Relaxed structures from a DFT study of a free-standing (100) film of 3 cation layers cut from polar orthorhombic (Pca21) HfO2; polar axis c, bare

They can include metastable forms, forms that only their symmetry keeps from distorting, and reference structures, such as a clean host or a free molecule. Many lattices were held, and may come from another functional. Learned potentials proposed many of the starting structures, and made any amorphous part.

A film (6 Hf and 12 O atoms), relaxed in r2SCAN+rVV10:
18
Lattice="5.0147 0 0 0 5.0381 0 0 0 21.3" pbc="T T F"
O 0.027 0.197 6.998
O 2.473 2.475 6.997
Hf 1.251 3.855 7.758
Hf 3.757 1.336 8.049
O 4.92 2.848 8.773
O 2.593 4.864 8.773
O 4.934 0.352 9.748
O 2.577 2.323 9.746
Hf 3.756 3.856 10.402
Hf 1.25 1.337 10.898
O 0.073 2.873 11.552
O 2.429 4.843 11.553
O 0.088 0.331 12.528
O 2.415 2.347 12.526
Hf 1.251 3.857 13.25
Hf 3.758 1.338 13.542
O 4.981 2.719 14.303
O 2.534 4.997 14.303

A film (6 Hf and 12 O atoms), relaxed in r2SCAN+rVV10 with its symmetry held:
18
Lattice="5.0147 0 0 0 5.0381 0 0 0 21.3" pbc="T T F"
O 2.87 4.805 7.007
O 0.407 0.699 7.396
Hf 1.308 4.115 7.957
Hf 3.71 1.127 8.257
O 4.6 3.068 8.591
O 2.281 2.456 9.274
O 2.249 4.996 9.487
O 4.654 0.477 9.976
Hf 3.66 3.686 10.378
Hf 1.355 1.167 10.922
O 0.361 2.996 11.324
O 2.766 2.477 11.813
O 2.734 4.975 12.026
O 0.415 0.549 12.709
Hf 1.305 3.646 13.043
Hf 3.707 1.596 13.343
O 4.608 3.218 13.904
O 2.144 2.286 14.293
